Relaxed structures: F-43m GaSb(110) on I-42d AgAlTe2(110)

2 cells of GaSb(110) on 1 of AgAlTe2(110), with [1-1-2] along [1-11]; the film is strained by +3.7% and −1.6% in the plane and +0.1% along its normal. The learned potential PET-MAD placed the film on the substrate, for up to three pairs of terminations. DFT then relaxed up to 6 Å on each side of the interface, with the rest of the substrate held and the rest of the film rigid, and the same atoms of each slab alone.

The strained slab of F-43m GaSb(110) alone (22 Ga and 22 Sb atoms), relaxed in r2SCAN+rVV10:
44
Lattice="7.5008 0 0 -2.1458 7.1874 0 0 0 35.84" pbc="T T F"
Sb 3.815 2.69 6.884
Sb -1.008 6.284 6.883
Ga 3.473 0.15 7.619
Ga 6.151 3.744 7.618
Ga 2.788 3.459 9.217
Ga -2.036 7.053 9.217
Sb 0.261 2.548 9.312
Sb 2.939 6.141 9.311
Sb 3.975 2.573 11.422
Sb -0.848 6.168 11.422
Ga -0.998 3.484 11.455
Ga 1.68 7.078 11.455
Sb 0.239 2.561 13.597
Ga 2.761 3.478 13.597
Sb 2.917 6.155 13.597
Ga -2.062 7.072 13.597
Sb 3.99 2.561 15.758
Ga -0.99 3.478 15.759
Sb -0.834 6.155 15.758
Ga 1.688 7.072 15.759
Sb 0.239 2.561 17.92
Ga 2.761 3.478 17.921
Sb 2.917 6.155 17.92
Ga -2.062 7.072 17.921
Sb 3.99 2.561 20.082
Ga -0.99 3.478 20.083
Sb -0.834 6.155 20.082
Ga 1.688 7.072 20.083
Sb 0.239 2.561 22.244
Ga 2.761 3.478 22.245
Sb 2.917 6.155 22.244
Ga -2.062 7.072 22.245
Sb 3.973 2.575 24.422
Ga -1 3.487 24.393
Sb -0.85 6.169 24.422
Ga 1.677 7.081 24.393
Sb 0.252 2.552 26.54
Sb 2.93 6.146 26.54
Ga 2.78 3.465 26.65
Ga -2.043 7.059 26.65
Ga 3.464 0.147 28.238
Ga 6.141 3.74 28.238
Sb 3.807 2.687 28.985
Sb -1.016 6.281 28.985
